Relaxed structures from a DFT study of S at the coincidence interface of Rh(111) with β-Si3N4(0001)

They can include metastable forms and reference structures, such as a clean host or a free molecule. Learned potentials proposed many of the starting structures, and made any amorphous part.

A periodic cell (N96Rh124SSi72), relaxed in r2SCAN with the first 67 atoms held:
293
Lattice="13.4368 0 0 -6.7184 11.6366 0 0 0 22.7301" pbc="T T T"
Rh 10.272 2.327 1.402
Rh 6.217 4.758 1.366
Rh -0.51 6.887 1.366
Rh 3.595 9.337 1.402
Rh -5.709 11.634 1.366
Rh -0.433 11.614 1.402
Rh -0.466 2.345 1.535
Rh 4.921 2.306 1.535
Rh 8.904 4.659 1.485
Rh 2.261 6.991 1.535
Rh -1.768 9.264 1.485
Rh 6.298 9.356 1.485
Rh 11.728 0.051 1.618
Rh 7.529 2.377 1.618
Rh 0.896 9.215 1.618
Rh 3.647 0.031 1.661
Rh 8.957 0.002 1.681
Rh 2.267 2.318 1.717
Rh -1.8 4.586 1.661
Rh 0.871 4.637 1.717
Rh 3.578 4.687 1.717
Rh -3.114 6.835 1.651
Rh 4.869 7.025 1.661
Rh 7.474 7.039 1.651
Rh -4.362 9.404 1.651
N 11.208 1.064 20.898
N 2.041 1.397 20.892
N 6.912 1.42 20.898
N 4.489 4.951 20.892
N 0.186 5.294 20.892
N 8.804 5.269 20.897
N -2.246 8.872 20.897
N 6.876 9.138 20.897
N 2.033 9.158 20.898
Si 5.164 1.6 20.961
Si -1.199 2.488 20.961
Si 9.484 3.67 20.998
Si -1.53 5.523 21.014
Si 5.545 6.323 21.014
Si 2.751 7.554 20.961
Si 5.152 9.348 20.998
Si -1.201 10.26 20.998
Si -4.018 11.432 21.014
N -2.229 3.908 21.07
N 4.496 7.736 21.07
N -2.269 11.634 21.07
N 2.239 3.881 22.198
N 8.957 0.002 22.286
Si 10.708 0.246 22.33
Si 7.87 1.396 22.33
Si 1.521 2.25 22.301
N -0.155 2.424 22.279
N 4.697 2.535 22.279
Si 4.01 4.075 22.301
Si 1.185 5.318 22.301
N 2.175 6.682 22.279
N -4.48 7.76 22.282
Si 1.574 10 22.33
N 9.006 2.753 22.417
Si 8.342 6.039 22.371
N 6.59 6.101 22.415
N -1.86 6.539 22.415
Si -2.683 8.087 22.371
Si 7.775 9.152 22.371
N 4.597 10.22 22.417
N -0.169 10.305 22.417
N -4.733 10.638 22.415
Rh 6.285 1.533 3.692
Rh 11.617 1.552 3.689
Rh 8.929 6.184 3.747
Rh -3.104 8.523 3.746
Rh 2.249 8.559 3.692
Rh 7.605 8.572 3.746
Rh 0.88 1.537 3.765
Rh 3.627 1.555 3.823
Rh 8.956 1.564 3.797
Rh -0.47 3.84 3.827
Rh 4.945 3.877 3.767
Rh 7.603 3.884 3.809
Rh 10.299 3.856 3.804
Rh -1.78 6.197 3.788
Rh 0.885 6.226 3.763
Rh 3.558 6.246 3.825
Rh 6.254 6.199 3.79
Rh -0.448 8.525 3.81
Rh 4.905 8.548 3.799
Rh -4.479 10.88 3.789
Rh -1.773 10.873 3.804
Rh 0.882 10.856 3.797
Rh 3.592 10.858 3.801
Rh 6.278 10.867 3.81
Rh 2.239 3.878 3.879
Rh 2.218 0.781 5.939
Rh -0.439 5.448 5.938
Rh 4.932 5.413 5.94
Rh 8.954 7.76 5.873
Rh 4.948 0.796 5.992
Rh 7.619 0.792 5.955
Rh 10.308 0.764 5.955
Rh 12.973 0.777 5.979
Rh 0.87 3.106 6.018
Rh 3.591 3.083 6.019
Rh 6.278 3.091 5.985
Rh 8.971 3.113 5.996
Rh 11.647 3.075 5.997
Rh 2.25 5.449 6.015
Rh 7.612 5.427 5.964
Rh 10.294 5.436 5.958
Rh -1.791 7.762 5.963
Rh 0.898 7.771 5.983
Rh 3.556 7.769 5.993
Rh 6.274 7.762 5.956
Rh -3.139 10.081 5.959
Rh -0.465 10.093 5.994
Rh 2.219 10.083 5.957
Rh 4.926 10.069 5.995
Rh 7.609 10.088 5.967
Rh 3.539 0.026 8.087
Rh 8.957 0.002 8.133
Rh 6.285 4.635 8.137
Rh -1.751 4.679 8.09
Rh 4.924 6.935 8.089
Rh -3.178 7.011 8.125
Rh -0.445 7.007 8.136
Rh 7.655 7.001 8.123
Rh -4.488 9.262 8.127
Rh -5.85 11.633 8.134
Rh 6.27 0.051 8.161
Rh 2.227 2.303 8.176
Rh 10.344 2.303 8.165
Rh 7.658 2.379 8.196
Rh 0.877 4.677 8.168
Rh 3.603 4.659 8.169
Rh 9.009 4.672 8.183
Rh -1.837 9.347 8.181
Rh 0.824 9.322 8.194
Rh 3.537 9.282 8.162
Rh 6.256 9.255 8.182
Rh 4.947 11.571 8.193
Rh -0.434 2.31 8.293
Rh 4.931 2.348 8.293
Rh 2.214 6.977 8.288
S 2.244 3.876 10.025
Rh 6.353 6.197 10.18
Rh -1.831 6.285 10.181
Rh -4.526 10.797 10.179
Rh 9.023 1.561 10.33
Rh 10.582 3.829 10.295
Rh 4.748 8.321 10.295
Rh 3.555 10.797 10.331
Rh 0.857 10.916 10.329
Rh -1.887 11.119 10.294
Rh 11.622 1.373 10.372
Rh 6.434 1.623 10.374
Rh 2.096 8.631 10.37
Rh 7.739 3.908 10.475
Rh 9.003 6.223 10.467
Rh 7.598 8.482 10.473
Rh -3.174 8.565 10.473
Rh -0.535 8.632 10.459
Rh 6.23 10.736 10.463
Rh 0.839 1.339 10.574
Rh 3.435 1.899 10.578
Rh -0.065 3.825 10.578
Rh 5.13 3.937 10.568
Rh 3.348 5.905 10.578
Rh 0.736 6.352 10.567
N 2.077 1.38 12.278
Si 9.347 3.68 12.318
N 4.478 4.986 12.276
N 0.158 5.263 12.275
N 8.664 5.269 12.28
Si -1.57 5.552 12.308
Si 5.593 6.338 12.308
N -2.188 8.748 12.286
N 6.951 9.247 12.284
Si 5.235 9.459 12.319
Si -1.146 10.127 12.318
Si -4.025 11.376 12.31
N 11.246 1.214 12.395
N 6.761 1.373 12.396
Si 5.07 1.596 12.358
Si -1.15 2.565 12.357
N 11.114 3.935 12.378
Si 2.799 7.471 12.358
N 4.571 7.8 12.377
N 2.148 9.047 12.394
N -2.249 11.532 12.378
N 2.238 3.877 13.622
N 2.239 11.635 13.606
Si 10.7 0.239 13.673
Si 7.878 1.388 13.674
Si 1.56 2.282 13.692
N 8.888 2.827 13.747
Si 3.958 4.088 13.691
Si 1.197 5.262 13.691
Si 8.235 6.16 13.702
N 8.956 7.754 13.657
Si -2.74 7.929 13.705
Si 7.936 9.175 13.705
Si 1.575 10.006 13.672
N -0.177 10.159 13.746
N 4.725 10.282 13.747
N -0.167 2.503 13.783
N 4.631 2.481 13.783
N 6.514 6.333 13.773
N -2.027 6.352 13.774
N 2.252 6.649 13.783
N -4.491 10.581 13.775
N 11.199 1.039 15.167
N 2.011 1.414 15.157
N 6.936 1.421 15.167
Si 5.193 1.611 15.187
Si -1.202 2.453 15.187
Si 9.435 3.684 15.173
N 11.19 3.87 15.153
N 4.486 4.912 15.156
N 0.219 5.307 15.156
N 8.724 5.295 15.157
Si -1.531 5.478 15.191
Si 5.508 6.342 15.191
Si 2.724 7.57 15.187
N 4.474 7.766 15.152
N -2.233 8.786 15.159
N 2.018 9.175 15.166
N 6.941 9.187 15.159
Si 5.191 9.379 15.173
Si -1.192 10.206 15.172
Si -3.981 11.449 15.192
N -2.23 11.634 15.153
N 8.957 0 16.59
Si 10.703 0.191 16.597
Si 7.918 1.417 16.598
Si 1.529 2.268 16.599
N -0.222 2.442 16.624
N 4.713 2.466 16.624
N 8.941 2.851 16.623
N 2.238 3.878 16.588
Si 3.988 4.07 16.598
Si 1.198 5.298 16.598
Si 8.248 6.148 16.603
N -2.007 6.342 16.631
N 6.495 6.324 16.631
N 2.224 6.728 16.624
N -4.48 7.757 16.6
Si -2.732 7.948 16.604
Si 7.917 9.175 16.604
Si 1.531 10.028 16.597
N -0.223 10.197 16.622
N 4.716 10.225 16.623
N -4.49 10.606 16.632
N 11.21 1.026 18.045
N 2 1.407 18.043
N 6.942 1.439 18.045
N 4.499 4.909 18.042
N 0.217 5.322 18.043
N 8.722 5.29 18.047
N -2.224 8.789 18.047
N 2 9.173 18.045
N 6.937 9.196 18.048
Si 5.188 1.608 18.063
Si -1.203 2.461 18.063
Si 9.449 3.688 18.072
N -2.241 3.882 18.086
Si -1.535 5.494 18.085
Si 5.523 6.34 18.084
Si 2.731 7.569 18.063
N 4.48 7.758 18.086
Si 5.186 9.367 18.072
Si -1.201 10.22 18.072
Si -3.991 11.441 18.085
N -2.242 11.635 18.086
N 8.957 0.001 19.509
Si 10.706 0.184 19.48
Si 7.925 1.425 19.48
Si 1.523 2.268 19.477
N -0.226 2.452 19.495
N 4.708 2.459 19.495
N 8.961 2.845 19.523
N 2.239 3.88 19.492
Si 3.992 4.066 19.477
Si 1.201 5.306 19.477
Si 8.258 6.145 19.491
N 6.508 6.319 19.532
N -2.009 6.358 19.532
N 2.235 6.729 19.495
N -4.48 7.759 19.511
Si -2.733 7.96 19.492
Si 7.909 9.171 19.492
Si 1.522 10.032 19.48
N -0.226 10.22 19.523
N 4.699 10.212 19.523
N -4.503 10.599 19.533

A periodic cell (N96Rh124SSi72), relaxed in r2SCAN with the first 67 atoms held:
293
Lattice="13.4368 0 0 -6.7184 11.6366 0 0 0 22.7301" pbc="T T T"
Rh 10.272 2.327 1.402
Rh 6.217 4.758 1.366
Rh -0.51 6.887 1.366
Rh 3.595 9.337 1.402
Rh -5.709 11.634 1.366
Rh -0.433 11.614 1.402
Rh -0.466 2.345 1.535
Rh 4.921 2.306 1.535
Rh 8.904 4.659 1.485
Rh 2.261 6.991 1.535
Rh -1.768 9.264 1.485
Rh 6.298 9.356 1.485
Rh 11.728 0.051 1.618
Rh 7.529 2.377 1.618
Rh 0.896 9.215 1.618
Rh 3.647 0.031 1.661
Rh 8.957 0.002 1.681
Rh 2.267 2.318 1.717
Rh -1.8 4.586 1.661
Rh 0.871 4.637 1.717
Rh 3.578 4.687 1.717
Rh -3.114 6.835 1.651
Rh 4.869 7.025 1.661
Rh 7.474 7.039 1.651
Rh -4.362 9.404 1.651
N 11.208 1.064 20.898
N 2.041 1.397 20.892
N 6.912 1.42 20.898
N 4.489 4.951 20.892
N 0.186 5.294 20.892
N 8.804 5.269 20.897
N -2.246 8.872 20.897
N 6.876 9.138 20.897
N 2.033 9.158 20.898
Si 5.164 1.6 20.961
Si -1.199 2.488 20.961
Si 9.484 3.67 20.998
Si -1.53 5.523 21.014
Si 5.545 6.323 21.014
Si 2.751 7.554 20.961
Si 5.152 9.348 20.998
Si -1.201 10.26 20.998
Si -4.018 11.432 21.014
N -2.229 3.908 21.07
N 4.496 7.736 21.07
N -2.269 11.634 21.07
N 2.239 3.881 22.198
N 8.957 0.002 22.286
Si 10.708 0.246 22.33
Si 7.87 1.396 22.33
Si 1.521 2.25 22.301
N -0.155 2.424 22.279
N 4.697 2.535 22.279
Si 4.01 4.075 22.301
Si 1.185 5.318 22.301
N 2.175 6.682 22.279
N -4.48 7.76 22.282
Si 1.574 10 22.33
N 9.006 2.753 22.417
Si 8.342 6.039 22.371
N 6.59 6.101 22.415
N -1.86 6.539 22.415
Si -2.683 8.087 22.371
Si 7.775 9.152 22.371
N 4.597 10.22 22.417
N -0.169 10.305 22.417
N -4.733 10.638 22.415
Rh 6.292 1.533 3.693
Rh 11.631 1.56 3.675
Rh 2.255 8.562 3.689
Rh 0.889 1.535 3.765
Rh 3.64 1.551 3.825
Rh 8.962 1.567 3.793
Rh -0.465 3.842 3.827
Rh 4.955 3.881 3.763
Rh 7.61 3.889 3.808
Rh 10.301 3.862 3.804
Rh -1.779 6.196 3.791
Rh 0.887 6.23 3.765
Rh 3.564 6.248 3.825
Rh 6.257 6.204 3.794
Rh 8.93 6.187 3.751
Rh -3.098 8.522 3.75
Rh -0.45 8.525 3.807
Rh 4.916 8.552 3.795
Rh 7.615 8.572 3.751
Rh -4.466 10.877 3.794
Rh -1.767 10.864 3.801
Rh 0.888 10.854 3.8
Rh 3.601 10.86 3.797
Rh 6.293 10.867 3.803
Rh 2.246 3.881 3.875
Rh 2.231 0.791 5.95
Rh 10.334 0.779 5.922
Rh -4.473 7.761 5.884
Rh 2.236 10.085 5.945
Rh -0.451 0.784 5.975
Rh 4.96 0.792 5.974
Rh 7.63 0.792 5.952
Rh 0.883 3.11 6.011
Rh 3.596 3.086 6.013
Rh 6.281 3.088 5.986
Rh 8.969 3.112 6
Rh 11.65 3.083 5.989
Rh -3.138 5.435 5.965
Rh -0.425 5.44 5.951
Rh 4.927 5.41 5.954
Rh 7.608 5.428 5.964
Rh 2.256 5.451 6.011
Rh -1.777 7.754 5.969
Rh 0.912 7.765 5.965
Rh 3.569 7.777 5.986
Rh 6.28 7.764 5.961
Rh -5.812 10.097 5.968
Rh -3.122 10.081 5.972
Rh -0.449 10.093 6.007
Rh 4.939 10.075 5.991
Rh 0.887 0.012 8.135
Rh 3.576 0.035 8.097
Rh 9.016 0.024 8.097
Rh 6.278 4.63 8.136
Rh -1.744 4.671 8.098
Rh 4.923 6.942 8.096
Rh -3.169 7.003 8.132
Rh -0.419 7.003 8.138
Rh 7.657 7.004 8.132
Rh -4.471 9.261 8.132
Rh 6.276 0.05 8.18
Rh 2.238 2.327 8.165
Rh 10.356 2.319 8.151
Rh 7.649 2.378 8.211
Rh 3.591 4.648 8.159
Rh 0.907 4.675 8.166
Rh 8.998 4.673 8.179
Rh -1.815 9.336 8.204
Rh 0.845 9.304 8.186
Rh 3.568 9.279 8.153
Rh 6.277 9.271 8.178
Rh 4.983 11.599 8.172
Rh -0.413 2.333 8.271
Rh 4.927 2.344 8.272
Rh 2.23 6.974 8.276
S 1.331 10.997 10.02
Rh 6.339 6.195 10.187
Rh -1.813 6.263 10.191
Rh -4.5 10.808 10.182
Rh 2.245 3.875 10.296
Rh 10.481 3.856 10.292
Rh 4.827 8.392 10.287
Rh -1.852 10.988 10.315
Rh 11.682 1.413 10.36
Rh 6.399 1.612 10.376
Rh 9.031 1.565 10.364
Rh 2.072 8.678 10.378
Rh 3.67 10.808 10.359
Rh 0.954 1.479 10.503
Rh 3.569 1.7 10.504
Rh -0.289 3.836 10.522
Rh 4.988 3.933 10.517
Rh 7.696 3.913 10.467
Rh 3.486 6.088 10.511
Rh 0.824 6.236 10.522
Rh 8.989 6.2 10.457
Rh 7.585 8.49 10.473
Rh -3.175 8.553 10.457
Rh -0.576 8.554 10.499
Rh 6.335 10.781 10.457
N 2.063 1.367 12.284
Si 9.301 3.677 12.329
N 4.481 4.991 12.278
N 0.131 5.273 12.281
N 8.618 5.263 12.281
Si -1.593 5.551 12.322
Si 5.58 6.35 12.312
N -2.206 8.687 12.292
N 6.938 9.296 12.279
Si 5.218 9.496 12.318
Si -4.051 11.371 12.32
N 11.204 1.216 12.387
N 6.743 1.391 12.401
Si 5.059 1.552 12.38
Si -1.208 2.578 12.369
N 11.065 3.947 12.384
Si 2.797 7.484 12.361
N 4.57 7.825 12.376
N 2.105 9.031 12.404
Si -1.204 10.075 12.359
N -2.27 11.494 12.395
N 2.222 3.875 13.588
N 2.214 11.633 13.611
Si 10.674 0.244 13.675
Si 7.854 1.387 13.678
Si 1.542 2.275 13.679
Si 3.947 4.088 13.68
Si 1.177 5.263 13.681
Si 8.21 6.157 13.705
N 8.928 7.751 13.66
Si -2.771 7.908 13.724
Si 7.915 9.179 13.707
Si 1.556 10.003 13.676
N -0.197 10.152 13.749
N -0.191 2.503 13.77
N 4.603 2.47 13.779
N 8.864 2.824 13.759
N -2.056 6.339 13.791
N 6.495 6.345 13.78
N 2.248 6.64 13.774
N 4.705 10.293 13.756
N -4.503 10.574 13.786
N 11.18 1.041 15.168
N 1.992 1.414 15.151
N 6.916 1.417 15.174
Si 5.175 1.612 15.19
Si -1.215 2.449 15.187
Si 9.419 3.682 15.177
N 11.176 3.865 15.159
N 4.473 4.908 15.151
N 0.208 5.306 15.154
N 8.708 5.293 15.158
Si -1.544 5.47 15.201
Si 5.491 6.343 15.193
Si 2.709 7.567 15.183
N 4.457 7.768 15.153
N -2.25 8.783 15.163
N 2.002 9.171 15.168
N 6.924 9.189 15.161
Si 5.174 9.381 15.175
Si -1.209 10.205 15.181
Si -3.997 11.45 15.195
N -2.247 11.633 15.16
Si 10.691 0.191 16.6
Si 7.905 1.415 16.6
Si 1.518 2.267 16.595
N -0.232 2.44 16.621
N 4.7 2.466 16.627
N 8.928 2.849 16.628
N 2.228 3.877 16.58
Si 3.977 4.069 16.597
Si 1.188 5.297 16.596
Si 8.235 6.146 16.604
N -2.017 6.34 16.637
N 6.482 6.323 16.63
N 2.214 6.726 16.622
N 8.945 7.756 16.602
Si -2.744 7.946 16.611
Si 7.905 9.175 16.605
Si 1.52 10.027 16.598
N -0.234 10.194 16.624
N 4.703 10.225 16.627
N -4.503 10.606 16.635
N 2.226 11.635 16.591
N 11.203 1.026 18.045
N 1.993 1.408 18.04
N 6.934 1.438 18.049
N 4.49 4.908 18.041
N 0.211 5.32 18.043
N 8.714 5.289 18.047
N 1.993 9.171 18.045
Si 5.18 1.608 18.065
Si -1.21 2.46 18.063
Si 9.442 3.687 18.073
N 11.189 3.881 18.088
Si -1.541 5.492 18.089
Si 5.515 6.339 18.086
Si 2.723 7.568 18.061
N 4.473 7.757 18.086
N -2.232 8.788 18.05
N 6.929 9.195 18.05
Si 5.177 9.367 18.074
Si -1.209 10.22 18.075
Si -3.999 11.441 18.086
N -2.25 11.634 18.088
N 8.954 0.001 19.509
Si 10.703 0.184 19.482
Si 7.922 1.424 19.481
Si 1.52 2.268 19.476
N -0.23 2.452 19.493
N 4.704 2.459 19.496
N 8.958 2.844 19.525
N 2.235 3.88 19.49
Si 3.988 4.066 19.477
Si 1.198 5.305 19.476
Si 8.254 6.144 19.492
N 6.504 6.318 19.531
N -2.012 6.358 19.535
N 2.231 6.728 19.495
N 8.953 7.758 19.513
Si -2.737 7.959 19.495
Si 7.905 9.171 19.491
Si 1.52 10.031 19.48
N -0.229 10.219 19.523
N 4.695 10.212 19.525
N -4.507 10.599 19.534

A periodic cell (N96Rh124SSi72), relaxed in r2SCAN with the first 67 atoms held:
293
Lattice="13.4368 0 0 -6.7184 11.6366 0 0 0 22.7301" pbc="T T T"
Rh 10.272 2.327 1.402
Rh 6.217 4.758 1.366
Rh -0.51 6.887 1.366
Rh 3.595 9.337 1.402
Rh -5.709 11.634 1.366
Rh -0.433 11.614 1.402
Rh -0.466 2.345 1.535
Rh 4.921 2.306 1.535
Rh 8.904 4.659 1.485
Rh 2.261 6.991 1.535
Rh -1.768 9.264 1.485
Rh 6.298 9.356 1.485
Rh 11.728 0.051 1.618
Rh 7.529 2.377 1.618
Rh 0.896 9.215 1.618
Rh 3.647 0.031 1.661
Rh 8.957 0.002 1.681
Rh 2.267 2.318 1.717
Rh -1.8 4.586 1.661
Rh 0.871 4.637 1.717
Rh 3.578 4.687 1.717
Rh -3.114 6.835 1.651
Rh 4.869 7.025 1.661
Rh 7.474 7.039 1.651
Rh -4.362 9.404 1.651
N 11.208 1.064 20.898
N 2.041 1.397 20.892
N 6.912 1.42 20.898
N 4.489 4.951 20.892
N 0.186 5.294 20.892
N 8.804 5.269 20.897
N -2.246 8.872 20.897
N 6.876 9.138 20.897
N 2.033 9.158 20.898
Si 5.164 1.6 20.961
Si -1.199 2.488 20.961
Si 9.484 3.67 20.998
Si -1.53 5.523 21.014
Si 5.545 6.323 21.014
Si 2.751 7.554 20.961
Si 5.152 9.348 20.998
Si -1.201 10.26 20.998
Si -4.018 11.432 21.014
N -2.229 3.908 21.07
N 4.496 7.736 21.07
N -2.269 11.634 21.07
N 2.239 3.881 22.198
N 8.957 0.002 22.286
Si 10.708 0.246 22.33
Si 7.87 1.396 22.33
Si 1.521 2.25 22.301
N -0.155 2.424 22.279
N 4.697 2.535 22.279
Si 4.01 4.075 22.301
Si 1.185 5.318 22.301
N 2.175 6.682 22.279
N -4.48 7.76 22.282
Si 1.574 10 22.33
N 9.006 2.753 22.417
Si 8.342 6.039 22.371
N 6.59 6.101 22.415
N -1.86 6.539 22.415
Si -2.683 8.087 22.371
Si 7.775 9.152 22.371
N 4.597 10.22 22.417
N -0.169 10.305 22.417
N -4.733 10.638 22.415
Rh 6.29 1.532 3.693
Rh 11.622 1.545 3.686
Rh -3.096 8.515 3.748
Rh 2.258 8.556 3.682
Rh 0.891 1.522 3.762
Rh 3.636 1.55 3.822
Rh 8.959 1.563 3.798
Rh -0.468 3.812 3.804
Rh 4.957 3.877 3.763
Rh 7.611 3.886 3.81
Rh 10.301 3.854 3.801
Rh -1.777 6.187 3.789
Rh 0.89 6.223 3.754
Rh 3.568 6.241 3.823
Rh 6.261 6.2 3.794
Rh 8.932 6.182 3.751
Rh -0.448 8.521 3.797
Rh 4.919 8.545 3.797
Rh 7.618 8.568 3.751
Rh -4.463 10.872 3.795
Rh -1.763 10.869 3.802
Rh 0.889 10.856 3.794
Rh 3.602 10.854 3.795
Rh 6.292 10.86 3.808
Rh 2.246 3.871 3.87
Rh -0.418 5.406 5.916
Rh -4.469 7.755 5.885
Rh 0.923 7.76 5.939
Rh 2.248 10.084 5.93
Rh 2.236 0.782 5.95
Rh 4.964 0.779 5.989
Rh 7.631 0.786 5.958
Rh 10.321 0.765 5.951
Rh 12.986 0.775 5.982
Rh 0.886 3.092 6.002
Rh 3.603 3.076 6.011
Rh 6.286 3.083 5.987
Rh 8.976 3.111 5.997
Rh 11.653 3.07 5.981
Rh -3.131 5.43 5.968
Rh 2.263 5.441 6.004
Rh 4.936 5.405 5.951
Rh 7.616 5.424 5.969
Rh -1.775 7.744 5.951
Rh 3.579 7.769 5.983
Rh 6.29 7.761 5.964
Rh -5.807 10.091 5.974
Rh -3.123 10.074 5.957
Rh -0.452 10.08 5.988
Rh 4.95 10.076 5.987
Rh 0.889 0.001 8.14
Rh 3.575 0.014 8.103
Rh 8.979 0 8.122
Rh 0.92 4.638 8.146
Rh 6.287 4.626 8.141
Rh -1.738 4.656 8.088
Rh 4.939 6.938 8.096
Rh -3.169 7.009 8.143
Rh -0.401 6.953 8.056
Rh 7.667 7.006 8.137
Rh -4.456 9.264 8.136
Rh 0.899 9.345 8.127
Rh 3.576 9.292 8.138
Rh 6.291 0.041 8.178
Rh 2.241 2.312 8.16
Rh 10.354 2.302 8.156
Rh 7.669 2.373 8.2
Rh 3.607 4.636 8.156
Rh 9.009 4.672 8.183
Rh 2.274 6.955 8.246
Rh -1.792 9.342 8.231
Rh 6.285 9.269 8.181
Rh 4.962 11.581 8.199
Rh -0.416 2.315 8.27
Rh 4.94 2.339 8.271
S -0.282 8.147 9.959
Rh 6.343 6.201 10.188
Rh -1.792 6.285 10.199
Rh -4.494 10.806 10.184
Rh 9.024 1.553 10.335
Rh 10.484 3.843 10.294
Rh 2.266 3.858 10.289
Rh 4.806 8.4 10.292
Rh 2.089 8.606 10.34
Rh 3.566 10.803 10.322
Rh 0.884 10.943 10.343
Rh -1.813 11.047 10.332
Rh 11.661 1.401 10.369
Rh 6.421 1.63 10.375
Rh 0.941 1.465 10.504
Rh 3.558 1.703 10.496
Rh -0.29 3.813 10.516
Rh 4.995 3.94 10.538
Rh 7.706 3.933 10.481
Rh 3.496 6.085 10.509
Rh 9.014 6.22 10.461
Rh 7.612 8.498 10.481
Rh -3.118 8.575 10.492
Rh 6.281 10.77 10.476
Rh 0.856 6.155 10.556
N 2.042 1.382 12.284
Si 9.298 3.692 12.332
N 4.479 5.001 12.283
N 0.111 5.257 12.304
N 8.62 5.281 12.281
Si -1.611 5.567 12.334
Si 5.579 6.358 12.314
N 6.945 9.301 12.279
Si 5.227 9.495 12.324
Si -4.053 11.393 12.323
N 11.206 1.223 12.389
N 6.75 1.406 12.4
Si 5.064 1.611 12.372
Si -1.213 2.588 12.374
N 11.059 3.955 12.387
Si 2.791 7.505 12.359
N 4.568 7.833 12.379
N -2.263 8.799 12.358
N 2.101 9.061 12.384
Si -1.23 10.137 12.375
N -2.28 11.566 12.4
N 8.932 0.007 13.612
N 2.218 3.889 13.598
Si 10.674 0.252 13.677
Si 7.858 1.397 13.683
Si 1.535 2.29 13.683
Si 3.941 4.108 13.689
Si 1.17 5.274 13.689
Si 8.208 6.173 13.711
N 8.917 7.764 13.677
Si -2.782 7.956 13.732
Si 7.916 9.194 13.712
Si 1.548 10.014 13.67
N -0.196 2.515 13.775
N 4.612 2.498 13.785
N 8.863 2.836 13.76
N -2.065 6.37 13.796
N 6.491 6.352 13.782
N 2.239 6.659 13.77
N -0.203 10.169 13.758
N 4.707 10.301 13.754
N -4.513 10.597 13.788
N 4.47 0.009 15.163
N 11.178 1.051 15.17
N 1.992 1.429 15.154
N 6.916 1.428 15.173
Si 5.174 1.623 15.191
Si -1.219 2.463 15.19
Si 9.418 3.694 15.18
N 11.174 3.881 15.159
N 4.465 4.926 15.159
N 0.203 5.32 15.161
N 8.704 5.302 15.161
Si -1.55 5.491 15.201
Si 5.488 6.356 15.197
Si 2.705 7.579 15.183
N 4.454 7.779 15.154
N -2.256 8.798 15.189
N 1.997 9.182 15.163
N 6.92 9.201 15.164
Si 5.172 9.391 15.177
Si -1.214 10.213 15.191
Si -4 11.463 15.198
N 8.943 0.007 16.591
Si 10.689 0.2 16.601
Si 7.904 1.423 16.6
Si 1.516 2.277 16.598
N -0.235 2.449 16.623
N 4.699 2.476 16.628
N 8.928 2.856 16.627
N 2.225 3.888 16.585
Si 3.974 4.079 16.601
Si 1.184 5.307 16.599
Si 8.233 6.155 16.607
N -2.022 6.347 16.645
N 6.479 6.332 16.633
N 2.211 6.736 16.621
N 8.941 7.764 16.611
Si -2.747 7.954 16.622
Si 7.903 9.183 16.606
Si 1.518 10.035 16.598
N -0.234 10.205 16.631
N 4.7 10.233 16.628
N -4.507 10.616 16.636
N 11.202 1.031 18.047
N 1.992 1.414 18.041
N 6.932 1.444 18.049
N 4.489 4.914 18.044
N 0.209 5.326 18.046
N 8.712 5.293 18.048
N 1.993 9.177 18.044
N 4.467 0.003 18.09
Si 5.179 1.613 18.065
Si -1.211 2.465 18.065
Si 9.441 3.692 18.074
N 11.187 3.885 18.09
Si -1.543 5.496 18.091
Si 5.514 6.345 18.088
Si 2.722 7.574 18.061
N 4.472 7.763 18.087
N -2.234 8.794 18.061
N 6.926 9.201 18.052
Si 5.176 9.372 18.074
Si -1.21 10.225 18.08
Si -4.001 11.447 18.087
N 8.953 0.003 19.509
Si 10.702 0.186 19.482
Si 7.921 1.427 19.48
Si 1.52 2.271 19.477
N -0.23 2.454 19.494
N 4.703 2.462 19.498
N 8.957 2.846 19.525
N 2.235 3.882 19.492
Si 3.988 4.068 19.479
Si 1.197 5.308 19.477
Si 8.253 6.147 19.493
N 6.504 6.321 19.532
N -2.014 6.359 19.538
N 2.231 6.731 19.494
N 8.952 7.76 19.516
Si -2.738 7.961 19.498
Si 7.905 9.173 19.491
Si 1.52 10.034 19.481
N -0.228 10.223 19.525
N 4.694 10.215 19.526
N -4.508 10.602 19.534
